Relaxed structures from a DFT study of CH2CHCHC adsorbed on Al/Ir-terminated IrAl(110)

They can include metastable forms and reference structures, such as a clean host or a free molecule. Learned potentials proposed many of the starting structures, and made any amorphous part.

A slab (Al32C4H4Ir32), relaxed in rev-vdW-DF2 with the first 32 atoms held:
72
Lattice="10.4141 0 0 -3.4714 9.8185 0 0 0 25" pbc="T T F"
Ir 0.868 1.227 6
Al 3.471 1.227 6
Ir 6.075 1.227 6
Al 8.678 1.227 6
Al 0 3.682 6
Ir 2.603 3.682 6
Al 5.207 3.682 6
Ir 7.81 3.682 6
Ir -0.868 6.136 6
Al 1.736 6.136 6
Ir 4.339 6.136 6
Al 6.943 6.136 6
Al -1.736 8.591 6
Ir 0.868 8.591 6
Al 3.471 8.591 6
Ir 6.075 8.591 6
Al 0 0 8.126
Ir 2.603 0 8.126
Al 5.207 0 8.126
Ir 7.81 0 8.126
Ir -0.868 2.455 8.126
Al 1.736 2.455 8.126
Ir 4.339 2.455 8.126
Al 6.943 2.455 8.126
Al -1.736 4.909 8.126
Ir 0.868 4.909 8.126
Al 3.471 4.909 8.126
Ir 6.075 4.909 8.126
Ir -2.603 7.364 8.126
Al 0 7.364 8.126
Ir 2.603 7.364 8.126
Al 5.207 7.364 8.126
Ir 0.901 1.213 10.23
Ir 6.086 1.213 10.192
Ir 2.602 3.705 10.194
Al 5.231 3.696 10.226
Ir 7.823 3.654 10.207
Ir -0.845 6.132 10.228
Ir 4.327 6.142 10.198
Ir 0.824 8.608 10.248
Ir 6.07 8.589 10.194
Al 3.506 1.217 10.291
Al 8.679 1.218 10.277
Al -0.008 3.692 10.278
Al 1.725 6.134 10.313
Al 6.939 6.126 10.27
Al -1.743 8.578 10.294
Al 3.458 8.582 10.268
Ir 4.464 2.526 12.243
Al 1.97 2.435 12.261
Ir -0.864 2.528 12.349
Ir 6.041 4.897 12.275
Ir 2.589 7.372 12.296
Ir 7.767 7.357 12.281
Ir 4.32 9.802 12.284
Al 10.351 0.005 12.405
Ir 0.752 4.812 12.434
Al 5.217 0.024 12.479
Al 3.439 4.945 12.529
Al 8.571 4.945 12.512
Al -0.01 7.314 12.514
Al 5.187 7.338 12.54
Ir -0.875 9.8 12.461
Al 6.998 2.461 12.589
C 0.585 3.084 13.665
C 1.57 0.831 14.371
C 1.515 2.326 14.37
H 0.616 0.33 14.608
C 2.764 0.092 14.656
H 2.34 2.825 14.899
H 3.642 0.655 14.981
H -0.816 8.93 15.123

A slab (Al32C4H4Ir32), relaxed in rev-vdW-DF2 with the first 32 atoms held:
72
Lattice="10.4141 0 0 -3.4714 9.8185 0 0 0 25" pbc="T T F"
Ir 0.868 1.227 6
Al 3.471 1.227 6
Ir 6.075 1.227 6
Al 8.678 1.227 6
Al 0 3.682 6
Ir 2.603 3.682 6
Al 5.207 3.682 6
Ir 7.81 3.682 6
Ir -0.868 6.136 6
Al 1.736 6.136 6
Ir 4.339 6.136 6
Al 6.943 6.136 6
Al -1.736 8.591 6
Ir 0.868 8.591 6
Al 3.471 8.591 6
Ir 6.075 8.591 6
Al 0 0 8.126
Ir 2.603 0 8.126
Al 5.207 0 8.126
Ir 7.81 0 8.126
Ir -0.868 2.455 8.126
Al 1.736 2.455 8.126
Ir 4.339 2.455 8.126
Al 6.943 2.455 8.126
Al -1.736 4.909 8.126
Ir 0.868 4.909 8.126
Al 3.471 4.909 8.126
Ir 6.075 4.909 8.126
Ir -2.603 7.364 8.126
Al 0 7.364 8.126
Ir 2.603 7.364 8.126
Al 5.207 7.364 8.126
Ir 0.916 1.195 10.248
Ir 6.067 1.229 10.199
Ir 2.607 3.675 10.199
Ir 7.809 3.68 10.203
Ir 4.338 6.134 10.203
Al 6.921 6.107 10.25
Ir -0.905 6.157 10.217
Ir 0.82 8.624 10.248
Ir 6.104 8.561 10.216
Al 3.478 1.236 10.303
Al 8.679 1.226 10.274
Al 0.001 3.691 10.257
Al 5.212 3.689 10.264
Al 1.736 6.136 10.274
Al -1.73 8.602 10.265
Al 3.479 8.595 10.257
Ir -0.861 2.488 12.271
Ir 4.361 2.489 12.279
Ir 0.861 4.901 12.274
Ir 6.083 4.921 12.285
Ir 2.634 7.384 12.272
Ir 4.331 9.811 12.273
Ir -2.542 7.459 12.363
Al 5.247 0.011 12.466
Al 10.321 0.083 12.478
Al 1.731 2.498 12.469
Al 6.965 2.456 12.53
Al -1.73 4.924 12.515
Al 3.464 4.932 12.531
Al 0.113 7.304 12.477
Al 5.222 7.378 12.521
Ir 2.613 0.013 12.693
C -1.782 8.398 13.85
C 3.051 0.626 14.739
H 4.137 0.732 14.915
H 2.672 1.645 14.942
C -1.695 8.451 15.272
C -0.992 9.511 15.733
H -2.174 7.694 15.896
H -0.841 9.699 16.802

A slab (Al32C4H4Ir32), relaxed in rev-vdW-DF2 with the first 32 atoms held:
72
Lattice="10.4141 0 0 -3.4714 9.8185 0 0 0 25" pbc="T T F"
Ir 0.868 1.227 6
Al 3.471 1.227 6
Ir 6.075 1.227 6
Al 8.678 1.227 6
Al 0 3.682 6
Ir 2.603 3.682 6
Al 5.207 3.682 6
Ir 7.81 3.682 6
Ir -0.868 6.136 6
Al 1.736 6.136 6
Ir 4.339 6.136 6
Al 6.943 6.136 6
Al -1.736 8.591 6
Ir 0.868 8.591 6
Al 3.471 8.591 6
Ir 6.075 8.591 6
Al 0 0 8.126
Ir 2.603 0 8.126
Al 5.207 0 8.126
Ir 7.81 0 8.126
Ir -0.868 2.455 8.126
Al 1.736 2.455 8.126
Ir 4.339 2.455 8.126
Al 6.943 2.455 8.126
Al -1.736 4.909 8.126
Ir 0.868 4.909 8.126
Al 3.471 4.909 8.126
Ir 6.075 4.909 8.126
Ir -2.603 7.364 8.126
Al 0 7.364 8.126
Ir 2.603 7.364 8.126
Al 5.207 7.364 8.126
Ir 0.834 1.249 10.23
Ir 6.082 1.22 10.19
Ir 2.575 3.719 10.23
Ir -0.832 6.106 10.235
Ir 4.345 6.136 10.195
Ir 0.873 8.589 10.193
Ir 6.071 8.589 10.193
Al 3.474 1.231 10.267
Al 8.672 1.206 10.292
Al 0.003 3.67 10.327
Al 5.21 3.679 10.256
Ir 7.869 3.652 10.252
Al 6.946 6.133 10.268
Al 1.751 6.154 10.257
Al -1.731 8.588 10.251
Al 3.469 8.579 10.252
Ir 4.373 2.446 12.27
Ir 6.073 4.885 12.266
Ir -2.575 7.376 12.26
Ir 2.616 7.355 12.271
Ir 4.304 9.746 12.274
Ir -0.861 9.808 12.266
Al 1.83 2.403 12.442
Al 6.914 2.42 12.436
Ir 0.96 4.845 12.45
Ir 9.537 2.347 12.48
Al 3.541 4.907 12.55
Al 8.583 4.974 12.505
Al 5.233 7.332 12.534
Al 0.013 7.408 12.465
Al 1.727 9.809 12.548
Al 6.957 9.752 12.451
C -0.106 4.674 13.949
C 8.898 2.843 14.539
C -0.513 1.808 14.573
C -1.099 4.253 14.769
H 9.564 0.807 14.862
H 0.482 2.064 14.946
H 7.878 2.585 14.852
H -1.44 4.827 15.638

A slab (Al32C4H4Ir32), relaxed in rev-vdW-DF2 with the first 32 atoms held:
72
Lattice="10.4141 0 0 -3.4714 9.8185 0 0 0 25" pbc="T T F"
Ir 0.868 1.227 6
Al 3.471 1.227 6
Ir 6.075 1.227 6
Al 8.678 1.227 6
Al 0 3.682 6
Ir 2.603 3.682 6
Al 5.207 3.682 6
Ir 7.81 3.682 6
Ir -0.868 6.136 6
Al 1.736 6.136 6
Ir 4.339 6.136 6
Al 6.943 6.136 6
Al -1.736 8.591 6
Ir 0.868 8.591 6
Al 3.471 8.591 6
Ir 6.075 8.591 6
Al 0 0 8.126
Ir 2.603 0 8.126
Al 5.207 0 8.126
Ir 7.81 0 8.126
Ir -0.868 2.455 8.126
Al 1.736 2.455 8.126
Ir 4.339 2.455 8.126
Al 6.943 2.455 8.126
Al -1.736 4.909 8.126
Ir 0.868 4.909 8.126
Al 3.471 4.909 8.126
Ir 6.075 4.909 8.126
Ir -2.603 7.364 8.126
Al 0 7.364 8.126
Ir 2.603 7.364 8.126
Al 5.207 7.364 8.126
Ir 0.867 1.219 10.204
Ir 6.093 1.229 10.192
Ir 2.602 3.682 10.2
Al 5.205 3.675 10.244
Ir 7.822 3.68 10.19
Ir -0.859 6.13 10.2
Ir 4.299 6.159 10.231
Ir 0.9 8.558 10.231
Ir 6.068 8.595 10.234
Al 3.473 1.225 10.273
Al 8.694 1.237 10.268
Al 0.007 3.678 10.256
Al 1.736 6.129 10.319
Al 6.946 6.127 10.266
Al -1.736 8.603 10.256
Al 3.467 8.594 10.282
Ir 7.777 0.05 12.283
Ir -0.829 2.464 12.264
Ir 4.348 2.469 12.274
Ir 0.849 4.861 12.291
Ir 6.067 4.857 12.251
Ir -2.518 7.352 12.255
Ir -0.873 9.803 12.276
Al 5.187 0.061 12.431
Al 5.285 7.27 12.389
Al 6.955 2.464 12.522
Al 3.449 4.88 12.465
Al 8.661 4.887 12.529
Al 0.027 7.33 12.475
Ir 2.638 7.433 12.452
Al 1.757 2.425 12.552
Al 0.054 0.042 12.753
C 5.432 8.991 13.736
C 3.654 7.306 14.483
C 5.021 7.919 14.513
C 2.411 8.024 14.556
H 2.46 9.095 14.783
H 3.641 6.295 14.909
H 1.575 7.514 15.041
H 5.724 7.434 15.203

A slab (Al32C4H4Ir32), relaxed in rev-vdW-DF2 with the first 32 atoms held:
72
Lattice="10.4141 0 0 -3.4714 9.8185 0 0 0 25" pbc="T T F"
Ir 0.868 1.227 6
Al 3.471 1.227 6
Ir 6.075 1.227 6
Al 8.678 1.227 6
Al 0 3.682 6
Ir 2.603 3.682 6
Al 5.207 3.682 6
Ir 7.81 3.682 6
Ir -0.868 6.136 6
Al 1.736 6.136 6
Ir 4.339 6.136 6
Al 6.943 6.136 6
Al -1.736 8.591 6
Ir 0.868 8.591 6
Al 3.471 8.591 6
Ir 6.075 8.591 6
Al 0 0 8.126
Ir 2.603 0 8.126
Al 5.207 0 8.126
Ir 7.81 0 8.126
Ir -0.868 2.455 8.126
Al 1.736 2.455 8.126
Ir 4.339 2.455 8.126
Al 6.943 2.455 8.126
Al -1.736 4.909 8.126
Ir 0.868 4.909 8.126
Al 3.471 4.909 8.126
Ir 6.075 4.909 8.126
Ir -2.603 7.364 8.126
Al 0 7.364 8.126
Ir 2.603 7.364 8.126
Al 5.207 7.364 8.126
Ir 0.857 1.228 10.219
Ir 6.086 1.201 10.213
Ir 2.606 3.685 10.194
Ir 7.859 3.67 10.218
Ir -0.851 6.13 10.2
Ir 4.335 6.143 10.202
Al 6.942 6.119 10.233
Ir 0.841 8.615 10.232
Ir 6.055 8.596 10.212
Al 3.473 1.231 10.279
Al 8.664 1.23 10.274
Al 0.016 3.694 10.279
Al 5.223 3.691 10.262
Al 1.738 6.147 10.272
Al -1.718 8.575 10.3
Al 3.46 8.585 10.285
Ir 4.349 2.491 12.257
Ir 0.885 4.917 12.291
Ir 6.099 4.933 12.272
Ir 7.796 7.238 12.259
Ir 2.605 7.369 12.291
Al -3.342 9.619 12.35
Ir 2.669 0.045 12.389
Ir 7.852 0.101 12.41
Ir 9.521 2.345 12.399
Al 1.737 2.494 12.421
Al 5.261 0.017 12.523
Al 6.88 2.526 12.476
Al 3.504 4.926 12.533
Al -0.013 7.36 12.502
Al 5.181 7.359 12.528
Al -1.708 4.833 12.562
C 9.263 0.874 13.722
C 1.996 0.899 14.416
H 1.713 1.973 14.473
C 9.966 0.127 14.708
C 0.934 0.065 14.932
H 2.942 0.776 14.954
H 5.913 9.153 15.194
H -2.213 9.014 15.514
